Relaxed structures from a DFT study of these cases:
- an O vacancy with added F near the interface of Al2O3 on Si(001)
- an O vacancy near the interface of Al2O3 on Si(001)

They can include metastable forms and reference structures, such as a clean host or a free molecule. Learned potentials proposed many of the starting structures, and made any amorphous part.

A periodic cell (Al54FH4O93Si104, charge -1), relaxed in r2SCAN:
256
Lattice="10.8885 0 0 0 10.8885 0 0.0498 0.3116 31.9149" pbc="T T T"
O 9.769 1.689 0.073
O 1.405 4.219 0.087
O 4.033 7.067 0.136
Si 0.2 5.302 0.521
Si 5.108 5.901 0.536
Si 5.981 10.44 0.49
Si 8.36 2.588 0.554
Si 7.726 8.78 0.645
Si 2.527 3.178 0.741
Si 3.018 8.247 0.65
Si 10.74 0.459 0.801
Si 6.843 1.351 1.839
Si 1.36 6.974 1.788
Si 6.787 6.99 1.845
Si 9.532 4.189 1.888
Si 9.475 9.708 1.911
Si 4.088 4.343 1.994
Si 4.261 9.688 1.967
Si 1.415 1.599 2.083
Si 5.497 2.844 3.162
Si 8.181 5.611 3.176
Si 0.019 8.317 3.179
Si 2.836 0.16 3.267
Si 2.686 5.679 3.305
Si 8.18 0.154 3.357
Si 10.856 2.91 3.376
Si 5.502 8.29 3.356
Si 4.151 1.545 4.62
Si 6.836 4.228 4.552
Si 9.544 6.968 4.574
Si 1.399 9.677 4.563
Si 9.535 1.517 4.701
Si 1.367 4.286 4.668
Si 4.084 6.973 4.671
Si 6.848 9.656 4.703
Si 5.469 5.574 5.95
Si 0.051 0.137 5.968
Si 5.477 0.167 6.008
Si 2.753 2.889 5.972
Si 8.167 2.904 5.996
Si 10.892 5.637 5.998
Si 2.731 8.345 5.991
Si 8.222 8.298 6.01
Si 1.396 1.508 7.335
Si 4.117 4.237 7.33
Si 6.83 6.93 7.336
Si 9.587 9.677 7.343
Si 6.834 1.529 7.371
Si 9.543 4.254 7.35
Si 1.384 6.982 7.359
Si 4.096 9.691 7.353
Si 2.738 0.149 8.714
Si 8.223 0.153 8.698
Si 0.018 2.867 8.691
Si 5.46 2.893 8.707
Si 2.763 5.598 8.688
Si 8.19 5.598 8.719
Si 0.037 8.339 8.72
Si 5.469 8.31 8.69
Si 4.106 1.516 10.041
Si 1.389 4.234 10.033
Si 6.854 9.67 10.04
Si 9.562 1.508 10.094
Si 6.836 4.232 10.075
Si 4.124 6.942 10.072
Si 9.553 6.987 10.055
Si 1.382 9.683 10.101
Si 5.509 0.178 11.364
Si 2.729 2.851 11.388
Si 8.166 2.858 11.445
Si 0.03 5.616 11.372
Si 5.523 5.612 11.447
Si 2.749 8.293 11.424
Si 8.198 8.323 11.441
Si 0.018 0.142 11.483
Si 4.147 4.175 12.695
Si 9.531 4.29 12.714
Si 4.173 9.684 12.673
Si 1.395 1.52 12.813
Si 6.82 1.478 12.837
Si 1.369 6.93 12.786
Si 6.894 6.964 12.857
Si 9.51 9.677 12.856
Si 2.808 5.514 14.013
Si 10.836 2.94 14.062
Si 5.519 8.419 14.103
Si 2.844 10.985 14.059
Si 5.433 2.852 14.162
Si 8.262 5.567 14.232
Si 10.865 8.268 14.172
Si 8.141 0.143 14.278
Si 4.136 6.972 15.257
Si 1.438 4.179 15.375
Si 1.421 9.674 15.367
Si 9.49 1.655 15.52
Si 6.809 4.185 15.527
Si 4.094 1.457 15.558
Si 9.593 6.928 15.694
Si 6.762 9.671 15.718
Si 0.443 0.597 16.425
Si 2.158 2.266 16.578
Si 5.67 5.892 16.637
Si 2.66 8.14 16.614
Si 0.516 5.792 16.771
Si 7.939 2.724 17.032
Si 7.966 8.085 17.03
Si 5.593 0.417 17.092
O 1.565 7.014 17.153
O 6.849 6.88 17.265
O 6.961 1.375 17.497
H 0.119 0.282 17.84
H 4.868 5.351 17.752
O 3.593 8.729 17.779
O 2.237 2.337 18.234
O 0.445 5.022 18.213
O 8.272 3.363 18.449
O 8.509 8.735 18.397
O 5.201 0.348 18.722
Al 1.639 0.841 19.305
Al 1.109 3.614 19.252
O 1.506 10.021 19.264
Al 7.031 0.87 19.412
Al 3.764 8.255 19.434
O 5.467 7.625 19.525
O 8.79 0.595 19.582
O 0.353 2.046 19.631
O 2.553 4.667 19.553
O 5.471 4.684 19.801
O 7.941 5.627 19.838
Al 1.2 6.036 19.757
Al 8.648 9.624 19.939
Al 6.276 6.168 19.996
O 2.275 7.467 19.973
Al 7.621 3.785 20.132
O 10.717 7.182 20.083
O 6.592 2.285 20.303
O 6.905 10.151 20.318
Al 0.878 8.77 20.351
Al 4.471 11.055 20.418
O 2.94 1.032 20.491
Al 9.845 1.604 20.593
Al 3.949 4.418 20.557
O 0.354 4.653 20.593
Al 9.135 6.642 20.693
O 4.305 9.362 20.704
O 10.184 9.605 20.784
Al 6.047 8.658 20.991
O 9.071 3.127 21.111
O 8.094 8.106 21.081
O 4.193 3.029 21.605
O 6.081 6.672 21.727
O 5.237 0.725 21.923
O 10.677 0.918 21.971
O 6.96 4.059 22.046
O 3.435 5.493 21.966
Al 2.919 1.854 22.069
Al 5.885 2.493 22.066
Al 10.457 4.468 22.142
O 1.392 9.188 22.096
O 9.101 5.685 22.205
O 1.631 3.066 22.353
Al 10.656 10.029 22.499
Al 4.663 6.475 22.741
O 6.237 9.127 22.747
O 7.393 1.658 22.882
Al 8.368 3.1 22.95
Al 8.234 8.432 22.898
Al 6.687 10.915 22.909
Al 2.211 4.627 22.952
Al 7.271 5.546 23.117
O 0.752 5.595 23.059
O 10.021 8.276 23.163
O 8.387 10.211 23.193
O 2.272 0.772 23.278
O 3.981 7.969 23.258
Al 0.501 1.813 23.421
O 10.118 3.157 23.366
Al 2.434 8.8 23.427
O 5.539 5.564 23.944
O 7.668 7.117 23.925
O 5.332 2.733 23.961
Al 0.048 6.985 23.98
O 10.746 10.846 24.199
O 8.026 4.319 24.313
Al 4.99 9.169 24.29
O 3.064 4.205 24.406
O 5.738 10.824 24.485
O 1.469 7.874 24.588
Al 4.809 4.217 24.71
O 3.225 9.732 24.787
Al 9.146 10.453 24.806
Al 2.185 0.485 25.088
Al 5.116 1.427 25.096
O 1.217 2.162 25.054
O 10.28 6.127 25.375
Al 7.415 7.631 25.622
O 5.727 8.256 25.625
O 8.573 8.978 25.61
O 3.499 1.593 25.708
Al 8.929 4.994 25.659
Al 2.376 3.224 25.817
O 8.352 0.484 26.1
Al 2.019 8.532 26.209
O 7.73 6.052 26.427
O 1.419 10.312 26.437
O 4.511 4.352 26.483
O 1.876 4.945 26.547
O 5.89 2.04 26.57
F 10.579 1.614 26.761
O 3.493 7.46 26.77
O 9.925 4.226 26.93
Al 0.304 5.777 26.962
Al 3.411 5.729 27.069
Al 7.348 1.366 27.194
O 0.836 7.572 27.189
Al 8.188 9.766 27.266
Al 5.204 8.106 27.41
O 7.26 8.278 27.622
O 2.723 2.902 27.712
Al 4.739 2.869 27.684
Al 0.255 11.031 27.73
O 9.895 9.731 27.807
Al 9.801 2.766 28.005
O 8.032 2.65 28.117
Al 7.647 6.585 28.146
O 7.036 10.886 28.231
O 5.689 6.543 28.266
Al 10.619 8.208 28.429
O 4.698 9.421 28.375
O 9.478 6.88 28.459
O 0.607 5.313 28.727
O 4.418 1.365 28.779
O 3.381 5.253 28.845
O 10.303 1.252 28.95
Al 2.682 1.552 28.931
O 5.679 3.757 28.942
Al 1.936 4.211 28.87
O 1.743 10.992 28.902
Al 5.446 10.762 29.113
O 7.975 5.261 29.312
Al 5.072 5.371 29.406
Al 7.396 3.628 29.479
Al 9.856 5.41 29.574
O 9.958 3.564 29.674
O 1.648 2.721 29.886
O 0.392 8.709 29.902
Al 10.843 2.124 30.347
Al 1.359 10.002 30.351
O 5.681 10.923 30.844
O 7.585 3.139 31.125
O 5.529 5.53 31.05
O 0.59 0.491 31.248
O 10.277 6.023 31.161
H 8.206 8.708 31.184
O 2.652 9.516 31.356
H 3.364 2.813 31.592

A periodic cell (Al54FH4O93Si104, charge -1), relaxed in r2SCAN:
256
Lattice="10.8885 0 0 0 10.8885 0 0.0498 0.3116 31.9149" pbc="T T T"
O 9.68 1.714 0.002
O 1.419 4.251 0.061
O 4.013 7.137 0.123
Si 0.2 5.3 0.521
Si 5.091 5.965 0.527
Si 6.008 10.439 0.476
Si 10.66 0.495 0.641
Si 8.37 2.63 0.629
Si 7.738 8.773 0.641
Si 2.542 3.202 0.686
Si 3.01 8.295 0.719
Si 1.36 6.975 1.794
Si 6.797 6.994 1.845
Si 6.854 1.346 1.853
Si 1.414 1.562 1.945
Si 9.575 4.189 1.934
Si 9.496 9.724 1.865
Si 4.096 4.358 1.962
Si 4.308 9.704 1.994
Si 5.501 2.855 3.146
Si 2.831 0.175 3.224
Si 8.193 5.614 3.18
Si 0.023 8.333 3.164
Si 8.201 0.142 3.345
Si 0.019 2.865 3.343
Si 2.697 5.674 3.295
Si 5.534 8.289 3.371
Si 6.845 4.227 4.545
Si 1.413 9.685 4.543
Si 4.144 1.555 4.595
Si 1.391 4.262 4.649
Si 9.552 6.981 4.566
Si 9.561 1.506 4.683
Si 4.098 6.969 4.663
Si 6.878 9.653 4.709
Si 5.483 5.572 5.946
Si 0.068 0.132 5.963
Si 5.484 0.173 5.982
Si 2.771 2.889 5.974
Si 8.189 2.899 5.976
Si 0.018 5.627 5.968
Si 2.744 8.347 5.974
Si 8.241 8.296 6.02
Si 1.411 1.506 7.33
Si 4.135 4.236 7.329
Si 9.559 4.253 7.335
Si 6.844 6.927 7.334
Si 1.398 6.975 7.337
Si 4.111 9.692 7.337
Si 9.608 9.676 7.344
Si 6.848 1.528 7.351
Si 2.755 0.146 8.706
Si 8.235 0.152 8.688
Si 0.032 2.868 8.682
Si 5.481 2.889 8.699
Si 2.776 5.599 8.679
Si 8.207 5.593 8.711
Si 0.057 8.329 8.712
Si 5.482 8.312 8.682
Si 4.124 1.512 10.033
Si 1.405 4.233 10.027
Si 9.569 6.982 10.049
Si 6.869 9.668 10.035
Si 9.574 1.508 10.085
Si 6.854 4.229 10.069
Si 4.138 6.943 10.064
Si 1.4 9.677 10.092
Si 5.524 0.176 11.362
Si 2.748 2.848 11.382
Si 8.181 2.854 11.441
Si 0.046 5.612 11.368
Si 5.538 5.61 11.439
Si 2.766 8.292 11.42
Si 8.214 8.319 11.435
Si 0.032 0.138 11.472
Si 4.168 4.171 12.691
Si 9.546 4.285 12.709
Si 4.189 9.682 12.672
Si 1.409 1.515 12.805
Si 6.835 1.477 12.836
Si 1.387 6.927 12.78
Si 9.525 9.676 12.85
Si 6.909 6.96 12.853
Si 2.826 5.51 14.006
Si 10.849 2.933 14.057
Si 5.535 8.416 14.101
Si 2.859 10.985 14.058
Si 5.452 2.854 14.167
Si 8.276 5.561 14.228
Si 10.883 8.267 14.164
Si 8.154 0.139 14.275
Si 4.155 6.963 15.254
Si 1.452 4.176 15.365
Si 1.44 9.668 15.366
Si 9.504 1.649 15.518
Si 6.832 4.181 15.54
Si 4.106 1.46 15.56
Si 9.608 6.927 15.68
Si 6.772 9.674 15.719
Si 0.459 0.592 16.419
Si 2.165 2.266 16.576
Si 5.691 5.895 16.642
Si 2.679 8.13 16.609
Si 0.529 5.789 16.757
Si 7.963 2.713 17.048
Si 7.988 8.087 17.018
Si 5.596 0.42 17.102
O 1.579 7.008 17.146
O 6.865 6.892 17.269
O 6.976 1.366 17.508
H 0.138 0.295 17.841
H 4.897 5.36 17.763
O 3.611 8.71 17.779
O 2.217 2.332 18.236
O 0.455 5.014 18.196
O 8.551 8.735 18.378
O 8.31 3.334 18.471
O 5.189 0.366 18.729
Al 1.638 0.832 19.297
Al 1.081 3.606 19.255
O 1.524 10.009 19.258
Al 7.042 0.863 19.415
Al 3.766 8.245 19.437
O 8.804 0.591 19.601
O 2.525 4.646 19.588
O 5.465 7.602 19.556
O 0.361 2.027 19.675
O 5.427 4.681 19.806
O 7.938 5.598 19.838
Al 1.192 6.025 19.754
Al 8.67 9.612 19.924
Al 6.273 6.136 20.013
O 2.281 7.452 19.978
O 10.721 7.188 20.065
Al 7.661 3.758 20.159
O 6.605 2.279 20.307
Al 0.889 8.76 20.34
O 6.923 10.127 20.273
Al 4.459 11.07 20.429
O 2.914 1.027 20.518
Al 9.853 1.579 20.634
Al 3.927 4.403 20.58
O 0.297 4.658 20.564
Al 9.15 6.61 20.679
O 4.307 9.371 20.689
O 10.203 9.61 20.786
Al 6.051 8.676 20.964
O 8.112 8.09 21.062
O 9.099 3.11 21.159
O 4.171 3.009 21.627
O 6.115 6.622 21.749
O 5.27 0.706 21.917
O 10.646 0.904 22.038
O 6.959 4.038 22.037
O 3.435 5.474 22
Al 2.841 1.895 22.068
Al 5.886 2.476 22.073
Al 10.473 4.423 22.146
O 1.417 9.185 22.091
O 9.121 5.674 22.197
O 1.568 3.112 22.368
Al 10.681 10.006 22.504
Al 4.683 6.447 22.745
O 6.24 9.125 22.719
O 7.406 1.646 22.896
Al 8.239 8.409 22.87
Al 6.706 10.908 22.934
Al 8.365 3.097 22.992
Al 2.207 4.633 22.993
O 0.756 5.598 23.038
Al 7.266 5.549 23.089
O 10.032 8.271 23.149
O 2.196 0.87 23.324
O 4.006 7.94 23.252
O 8.38 10.168 23.261
O 10.117 3.145 23.435
Al 2.452 8.745 23.409
Al 0.45 1.769 23.524
O 7.662 7.12 23.912
O 5.337 2.712 23.974
O 5.523 5.537 23.96
Al 10.924 6.964 23.962
O 10.786 10.769 24.231
O 8.022 4.367 24.27
Al 5.012 9.158 24.268
O 3.023 4.136 24.454
O 5.758 10.809 24.497
O 1.483 7.832 24.576
Al 4.797 4.187 24.722
O 3.236 9.741 24.708
Al 9.204 10.308 24.847
Al 2.203 0.427 25.083
Al 5.144 1.411 25.124
O 1.082 2.042 25.287
O 10.297 6.101 25.348
Al 8.928 4.964 25.646
Al 7.44 7.598 25.621
O 5.756 8.259 25.614
O 3.494 1.556 25.675
O 8.709 8.832 25.69
Al 2.358 3.137 25.869
O 8.501 0.3 26.194
Al 2.026 8.439 26.203
F 8.591 2.674 26.276
O 7.734 6.026 26.429
O 1.47 10.226 26.424
O 4.555 4.34 26.493
O 5.931 2.001 26.595
O 1.883 4.893 26.642
O 3.499 7.436 26.735
O 9.951 4.43 27.028
Al 0.309 5.79 26.98
Al 3.462 5.707 27.075
Al 7.491 1.407 27.153
O 0.815 7.559 27.196
Al 8.242 9.717 27.315
Al 5.244 8.114 27.403
O 7.25 8.252 27.639
O 2.799 2.872 27.704
Al 4.797 2.851 27.71
Al 0.398 10.878 27.701
Al 9.527 2.977 27.908
O 9.961 9.717 27.973
Al 7.639 6.555 28.148
O 10.606 1.553 28.239
O 5.663 6.522 28.231
O 7.067 10.86 28.174
O 4.705 9.412 28.375
O 7.93 2.446 28.527
O 9.435 6.906 28.55
Al 10.654 8.141 28.518
O 4.454 1.338 28.785
Al 1.923 4.226 28.783
O 3.36 5.277 28.843
O 0.611 5.366 28.79
Al 2.727 1.541 28.923
O 1.778 10.959 28.921
O 5.607 3.774 29.016
Al 5.512 10.751 29.079
O 7.964 5.196 29.272
Al 5.027 5.408 29.416
O 9.94 3.533 29.63
Al 7.278 3.628 29.64
Al 9.841 5.393 29.589
O 1.668 2.715 29.832
O 0.558 8.585 29.941
Al 10.871 2.101 30.044
Al 1.373 9.978 30.371
O 5.725 10.91 30.825
O 0.352 0.489 30.992
O 5.532 5.628 31.032
O 10.215 5.988 31.194
H 8.202 8.694 31.176
O 7.501 3.356 31.315
H 3.396 2.883 31.52
O 2.576 9.682 31.535

A periodic cell (Al54FH4O93Si104, charge -1), relaxed in r2SCAN:
256
Lattice="10.8885 0 0 0 10.8885 0 0.0498 0.3116 31.9149" pbc="T T T"
O 9.7 1.637 0.013
O 1.41 4.218 0.087
O 3.99 7.081 0.134
Si 5.063 5.899 0.505
Si 6.006 10.367 0.5
Si 8.338 2.553 0.562
Si 0.198 5.274 0.555
Si 10.676 0.411 0.704
Si 2.521 3.155 0.712
Si 2.992 8.248 0.71
Si 7.738 8.714 0.669
Si 6.838 1.302 1.845
Si 1.352 6.943 1.821
Si 6.769 6.933 1.84
Si 9.531 4.135 1.897
Si 9.478 9.67 1.91
Si 1.396 1.527 1.989
Si 4.082 4.314 1.973
Si 4.281 9.656 1.997
Si 2.82 0.134 3.244
Si 5.488 2.812 3.151
Si 8.171 5.563 3.174
Si 0.012 8.289 3.196
Si 10.866 2.837 3.345
Si 2.687 5.636 3.309
Si 8.179 0.112 3.359
Si 5.511 8.242 3.37
Si 4.131 1.52 4.607
Si 6.826 4.189 4.552
Si 9.527 6.934 4.573
Si 1.397 9.652 4.564
Si 9.537 1.477 4.697
Si 1.36 4.232 4.652
Si 4.08 6.934 4.678
Si 6.85 9.617 4.71
Si 0.048 0.105 5.975
Si 5.465 0.138 5.995
Si 2.746 2.858 5.975
Si 8.166 2.869 5.989
Si 5.466 5.538 5.955
Si 10.885 5.595 5.981
Si 2.727 8.315 5.989
Si 8.217 8.263 6.022
Si 1.388 1.481 7.34
Si 4.108 4.208 7.334
Si 9.534 4.226 7.346
Si 1.373 6.948 7.349
Si 6.821 6.901 7.343
Si 9.582 9.648 7.35
Si 6.825 1.499 7.362
Si 4.089 9.665 7.35
Si 2.732 0.123 8.716
Si 8.213 0.128 8.697
Si 10.897 2.845 8.692
Si 5.456 2.866 8.706
Si 2.754 5.575 8.688
Si 8.186 5.571 8.721
Si 0.034 8.308 8.721
Si 5.46 8.287 8.692
Si 4.098 1.494 10.042
Si 1.376 4.216 10.034
Si 6.843 9.65 10.044
Si 9.549 1.488 10.095
Si 6.828 4.21 10.076
Si 4.112 6.924 10.074
Si 9.544 6.965 10.059
Si 1.374 9.658 10.103
Si 5.498 0.161 11.371
Si 2.718 2.832 11.385
Si 0.023 5.6 11.379
Si 5.515 5.595 11.446
Si 2.741 8.276 11.433
Si 8.19 8.307 11.443
Si 10.896 0.122 11.482
Si 8.158 2.84 11.451
Si 4.132 4.162 12.688
Si 9.524 4.276 12.719
Si 4.161 9.673 12.685
Si 1.384 1.502 12.814
Si 6.808 1.463 12.844
Si 1.357 6.918 12.797
Si 6.882 6.954 12.859
Si 9.499 9.665 12.861
Si 2.803 5.503 14.016
Si 10.832 2.927 14.065
Si 5.512 8.412 14.112
Si 2.827 10.973 14.073
Si 5.411 2.842 14.157
Si 8.253 5.563 14.232
Si 10.856 8.266 14.184
Si 8.131 11.019 14.287
Si 4.121 6.969 15.262
Si 1.434 4.17 15.379
Si 1.404 9.672 15.396
Si 9.483 1.647 15.521
Si 6.783 4.188 15.507
Si 4.075 1.453 15.565
Si 9.576 6.93 15.702
Si 6.75 9.667 15.736
Si 0.422 0.595 16.464
Si 2.146 2.261 16.606
Si 5.658 5.894 16.638
Si 2.654 8.135 16.635
Si 0.504 5.792 16.757
Si 7.912 2.731 16.999
Si 5.57 0.416 17.105
Si 7.955 8.088 17.06
O 1.558 7.006 17.186
O 6.83 6.884 17.282
O 6.95 1.373 17.493
H 4.842 5.347 17.736
O 3.6 8.728 17.788
H 0.083 0.291 17.876
O 0.416 5.014 18.19
O 2.253 2.349 18.265
O 8.222 3.41 18.399
O 8.504 8.738 18.431
O 5.175 0.367 18.733
Al 1.121 3.656 19.261
O 1.561 10.082 19.286
Al 1.701 0.897 19.379
Al 7.045 0.899 19.393
O 2.562 4.733 19.493
Al 3.783 8.313 19.461
O 8.811 0.621 19.565
O 5.487 7.692 19.551
O 0.401 2.079 19.716
Al 1.214 6.101 19.693
O 5.522 4.741 19.755
O 7.961 5.702 19.8
Al 6.3 6.234 20
O 10.728 7.26 20.04
O 2.284 7.525 19.977
Al 8.671 9.675 19.959
Al 7.578 3.834 20.072
O 6.579 2.299 20.281
O 6.909 10.211 20.328
Al 0.907 8.828 20.356
Al 4.501 0.216 20.464
Al 3.971 4.494 20.495
O 2.96 1.067 20.605
Al 9.848 1.622 20.604
O 0.357 4.727 20.552
Al 9.133 6.74 20.634
O 4.325 9.41 20.749
O 10.227 9.7 20.816
O 9.017 3.126 21.02
Al 6.07 8.711 21.028
O 8.134 8.201 21.105
O 4.279 3.107 21.508
O 6.143 6.732 21.745
O 3.511 5.585 21.873
O 5.215 0.795 21.995
Al 5.909 2.562 22.033
O 6.98 4.126 21.986
O 10.642 1.003 22.078
Al 10.502 4.691 22.105
O 1.447 9.227 22.102
Al 3.074 1.966 22.155
O 9.101 5.794 22.157
O 1.832 3.294 22.3
Al 10.742 10.078 22.552
Al 8.405 3.181 22.826
Al 4.731 6.439 22.796
O 6.31 9.219 22.775
O 7.374 1.769 22.919
Al 8.273 8.531 22.933
Al 2.3 4.872 23.012
O 0.783 5.762 22.973
Al 6.727 11.01 22.994
Al 7.333 5.628 23.075
Al 0.646 2.154 23.183
O 10.171 3.321 23.199
O 10.058 8.339 23.187
O 4.075 7.95 23.269
O 8.464 10.323 23.275
O 2.116 1.095 23.402
Al 2.503 8.721 23.387
O 5.085 2.767 23.937
O 5.707 5.549 23.936
Al 0.057 7.038 24.001
O 7.738 7.193 23.955
O 8.085 4.347 24.225
Al 5.012 9.231 24.264
O 0.072 10.667 24.334
O 3.204 5.027 24.479
O 3.261 9.874 24.501
O 5.761 10.892 24.536
O 1.546 7.813 24.582
F 1.195 3.145 24.708
Al 4.79 4.313 24.717
Al 9.279 10.506 24.873
Al 4.936 1.438 25.085
Al 1.964 11.105 25.117
O 10.323 6.061 25.347
O 3.29 1.529 25.646
Al 8.897 5.022 25.592
O 5.729 8.298 25.626
Al 7.439 7.7 25.662
O 8.603 9.069 25.651
O 8.604 0.645 26.163
Al 2.036 2.732 26.202
Al 2.01 8.213 26.276
O 0.933 1.363 26.389
O 7.76 6.077 26.419
O 4.602 4.267 26.489
O 1.614 9.896 26.52
O 5.816 1.932 26.554
O 1.776 4.598 26.722
O 3.508 7.278 26.704
O 9.843 4.141 26.845
Al 3.349 5.512 26.836
Al 0.246 5.591 26.973
Al 7.339 1.337 27.139
O 0.818 7.313 27.211
Al 8.318 9.751 27.341
Al 5.169 8.035 27.373
O 7.345 8.274 27.606
Al 0.526 10.986 27.596
Al 4.779 2.829 27.726
O 10.052 9.717 27.836
O 2.9 2.809 27.855
Al 9.621 2.894 28.064
O 7.889 2.639 28.16
Al 7.651 6.582 28.16
O 7.098 10.845 28.189
O 5.745 6.554 28.269
Al 10.679 8.124 28.434
O 4.722 9.35 28.361
O 9.454 6.879 28.547
O 10.434 1.407 28.553
O 3.334 5.278 28.731
Al 1.933 4.186 28.81
O 0.488 5.166 28.755
O 4.513 1.286 28.866
O 5.606 3.769 28.994
O 1.815 10.956 28.952
Al 2.777 1.502 29.074
Al 5.507 10.672 29.103
O 7.958 5.225 29.31
Al 4.989 5.41 29.347
Al 7.291 3.634 29.549
O 9.823 3.502 29.745
Al 9.799 5.396 29.652
O 1.617 2.693 29.885
O 0.559 8.541 29.878
Al 10.818 2.049 30.199
Al 1.368 9.93 30.34
O 5.756 10.786 30.839
O 5.456 5.564 30.998
O 0.403 0.407 31.086
O 7.486 3.157 31.192
O 10.245 6.008 31.218
H 8.214 8.656 31.202
O 2.58 9.602 31.496
H 3.377 2.823 31.552
